Relaxed structures: Fm-3m LaN(100) on Cmcm Sr3Sn2O7(100)

5 cells of LaN(100) on 2 of Sr3Sn2O7(100), with [031] along [01-1]; the film is strained by −2.1% and −3.5% in the plane and +2.2% along its normal. The learned potential PET-MAD placed the film on the substrate, for up to three pairs of terminations. DFT then relaxed up to 6 Å on each side of the interface, with the rest of the substrate held and the rest of the film rigid, and the same atoms of each slab alone.

The interface (45 La, 45 N, 56 O, 16 Sn and 24 Sr atoms), relaxed in r2SCAN+rVV10:
186
Lattice="5.7091 5.7909 0 -5.7091 5.7909 0 0 0 56" pbc="T T F"
O 1.438 1.78 6.899
O -1.439 4.007 6.899
O 1.438 7.571 6.899
O -1.439 9.798 6.899
Sr -1.438 1.554 7.12
Sr 1.43 4.234 7.121
Sr -1.438 7.345 7.12
Sr 1.43 10.025 7.121
O -0.008 5.796 8.643
O 5.701 5.796 8.643
O -2.864 5.782 8.657
O 2.845 5.782 8.657
Sn -1.427 4.35 8.898
Sn 4.282 4.35 8.898
Sn -4.283 7.228 8.898
Sn 1.426 7.228 8.898
O 0.005 2.9 9.208
O -2.849 8.678 9.216
O 0.005 8.69 9.208
O 2.86 8.678 9.216
Sr -1.428 1.466 10.928
Sr 1.431 4.325 10.926
O -1.427 4.738 10.917
O 4.282 4.738 10.917
O -4.288 6.843 10.917
O 1.421 6.843 10.917
Sr -1.428 7.257 10.928
Sr 1.431 10.116 10.926
O -2.854 2.896 12.638
O 0 2.896 12.638
O 2.854 2.895 12.638
O 0 8.686 12.638
Sn -1.427 4.349 12.934
Sn 4.282 4.349 12.934
Sn -4.282 7.233 12.934
Sn 1.427 7.233 12.934
O 0 0 13.176
O -2.854 5.791 13.176
O 0 5.791 13.176
O 2.854 5.791 13.176
Sr -1.427 1.51 14.749
Sr 1.427 4.281 14.749
Sr -1.427 7.301 14.749
Sr 1.427 10.072 14.749
O 1.427 1.758 14.96
O -1.427 4.033 14.96
O 1.427 7.549 14.96
O -1.427 9.824 14.96
O -4.282 4.654 17.132
O 1.427 4.654 17.132
O -1.427 6.928 17.132
O 4.282 6.928 17.132
Sr -1.427 4.405 17.343
Sr 4.282 4.405 17.343
Sr -4.282 7.177 17.343
Sr 1.427 7.177 17.343
O -2.854 2.896 18.916
O 0 2.896 18.916
O 2.854 2.895 18.916
O 0 8.686 18.916
Sn -1.427 1.453 19.158
Sn 1.427 4.338 19.158
Sn -1.427 7.244 19.158
Sn 1.427 10.128 19.158
O 0 0 19.454
O -2.854 5.791 19.454
O 0 5.791 19.454
O 2.854 5.791 19.454
Sr 1.449 1.473 21.146
O -1.438 1.765 21.192
O 1.293 4.001 21.18
Sr -1.401 4.304 21.164
Sr 1.522 7.206 21.18
O -1.52 7.676 21.166
O 1.416 9.734 21.176
Sr -1.325 10.191 21.174
O 3.012 5.548 22.915
O -5.471 5.956 22.878
O -2.666 5.62 22.954
O 0.104 6.054 22.974
Sn 1.32 4.374 23.19
Sn -1.515 7.324 23.156
Sn 1.455 10.1 23.196
Sn 4.279 7.177 23.253
O 2.593 8.362 23.323
O 2.527 2.707 23.421
O -0.298 3.113 23.424
O -0.257 8.953 23.447
Sr -1.325 4.66 25.041
Sr -4.379 6.917 25.043
Sr 1.133 7.462 25.024
Sr 3.793 4.285 25.055
O -3.967 4.462 25.233
O 1.294 4.791 25.198
O 4.515 6.654 25.205
O -1.524 7.165 25.228
La -1.834 7.571 27.728
La -3.195 4.097 27.836
La 0.375 3.07 27.93
La 4.929 5.506 27.893
N 2.906 4.064 28.041
N -0.908 5.185 28.013
La 1.57 6.358 28.026
N -4.223 6.569 27.961
N 0.462 8.512 27.992
N 3.734 7.675 28.173
N 0.404 3.038 30.342
N 4.966 5.364 30.374
N 1.524 6.42 30.408
La 2.721 4.106 30.532
N -3.121 4.159 30.525
La -0.812 5.306 30.529
La -4.168 6.477 30.502
La 0.358 8.771 30.503
La 3.803 7.656 30.573
N -1.88 7.601 30.656
La 0.378 2.988 33.279
La -3.047 4.146 33.279
N 2.662 4.146 33.279
N -0.763 5.304 33.279
La 4.946 5.304 33.279
N -4.189 6.463 33.279
La 1.52 6.463 33.279
La -1.905 7.621 33.279
N 3.804 7.621 33.279
N 0.378 8.779 33.279
N 0.378 2.988 35.982
N -3.047 4.146 35.982
La 2.662 4.146 35.982
La -0.763 5.304 35.982
N 4.946 5.304 35.982
La -4.189 6.463 35.982
N 1.52 6.463 35.982
N -1.905 7.621 35.982
La 3.804 7.621 35.982
La 0.378 8.779 35.982
La 0.378 2.988 38.684
La -3.047 4.146 38.684
N 2.662 4.146 38.684
N -0.763 5.304 38.684
La 4.946 5.304 38.684
N -4.189 6.463 38.684
La 1.52 6.463 38.684
La -1.905 7.621 38.684
N 3.804 7.621 38.684
N 0.378 8.779 38.684
N 0.378 2.988 41.387
N -3.047 4.146 41.387
La 2.662 4.146 41.387
La -0.763 5.304 41.387
N 4.946 5.304 41.387
La -4.189 6.463 41.387
N 1.52 6.463 41.387
N -1.905 7.621 41.387
La 3.804 7.621 41.387
La 0.378 8.779 41.387
La 0.378 2.988 44.09
La -3.047 4.146 44.09
N 2.662 4.146 44.09
N -0.763 5.304 44.09
La 4.946 5.304 44.09
N -4.189 6.463 44.09
La 1.52 6.463 44.09
La -1.905 7.621 44.09
N 3.804 7.621 44.09
N 0.378 8.779 44.09
La 2.664 4.147 46.722
La -0.762 5.305 46.722
La -4.187 6.463 46.722
La 3.806 7.622 46.722
La 0.38 8.78 46.722
N 0.376 2.993 46.81
N -3.049 4.151 46.81
N 4.943 5.309 46.81
N 1.518 6.467 46.81
N -1.908 7.625 46.81
N 2.662 4.145 49.202
N -0.764 5.303 49.202
N -4.189 6.461 49.202
N 3.804 7.619 49.202
N 0.378 8.778 49.202
La 0.38 2.991 49.318
La -3.046 4.149 49.318
La 4.947 5.307 49.318
La 1.521 6.465 49.318
La -1.904 7.623 49.318

The strained slab of Fm-3m LaN(100) alone (45 La and 45 N atoms), relaxed in r2SCAN+rVV10:
90
Lattice="5.7091 5.7909 0 -5.7091 5.7909 0 0 0 34.56" pbc="T T F"
La 0.375 3.034 6.503
La -3.05 4.193 6.503
La 4.943 5.351 6.503
La 1.517 6.509 6.503
La -1.908 7.667 6.503
N 2.655 4.186 6.686
N -0.77 5.344 6.686
N -4.196 6.502 6.686
N 3.797 7.66 6.686
N 0.372 8.818 6.686
N 0.374 3.034 8.996
N -3.051 4.192 8.995
N 4.941 5.35 8.995
N 1.516 6.508 8.996
N -1.909 7.667 8.996
La 2.658 4.19 9.118
La -0.767 5.348 9.118
La -4.192 6.507 9.118
La 3.8 7.665 9.118
La 0.375 8.823 9.118
La 0.375 3.031 11.876
La -3.051 4.19 11.876
N 2.658 4.19 11.876
N -0.767 5.348 11.876
La 4.942 5.348 11.876
N -4.193 6.506 11.876
La 1.517 6.506 11.876
La -1.909 7.664 11.876
N 3.8 7.664 11.876
N 0.375 8.822 11.876
N 0.375 3.031 14.579
N -3.051 4.19 14.579
La 2.658 4.19 14.579
La -0.767 5.348 14.579
N 4.942 5.348 14.579
La -4.193 6.506 14.579
N 1.517 6.506 14.579
N -1.909 7.664 14.579
La 3.8 7.664 14.579
La 0.375 8.822 14.579
La 0.375 3.031 17.282
La -3.051 4.19 17.282
N 2.658 4.19 17.282
N -0.767 5.348 17.282
La 4.942 5.348 17.282
N -4.193 6.506 17.282
La 1.517 6.506 17.282
La -1.909 7.664 17.282
N 3.8 7.664 17.282
N 0.375 8.822 17.282
N 0.375 3.031 19.984
N -3.051 4.19 19.984
La 2.658 4.19 19.984
La -0.767 5.348 19.984
N 4.942 5.348 19.984
La -4.193 6.506 19.984
N 1.517 6.506 19.984
N -1.909 7.664 19.984
La 3.8 7.664 19.984
La 0.375 8.822 19.984
La 0.375 3.031 22.687
La -3.051 4.19 22.687
N 2.658 4.19 22.687
N -0.767 5.348 22.687
La 4.942 5.348 22.687
N -4.193 6.506 22.687
La 1.517 6.506 22.687
La -1.909 7.664 22.687
N 3.8 7.664 22.687
N 0.375 8.822 22.687
La 2.66 4.191 25.32
La -0.765 5.349 25.32
La -4.191 6.507 25.32
La 3.802 7.665 25.32
La 0.376 8.823 25.32
N 0.372 3.036 25.407
N -3.053 4.194 25.407
N 4.94 5.353 25.407
N 1.514 6.511 25.407
N -1.911 7.669 25.407
N 2.658 4.188 27.8
N -0.767 5.346 27.8
N -4.193 6.505 27.8
N 3.8 7.663 27.8
N 0.375 8.821 27.8
La 0.376 3.034 27.915
La -3.05 4.192 27.915
La 4.943 5.35 27.915
La 1.518 6.509 27.915
La -1.908 7.667 27.915
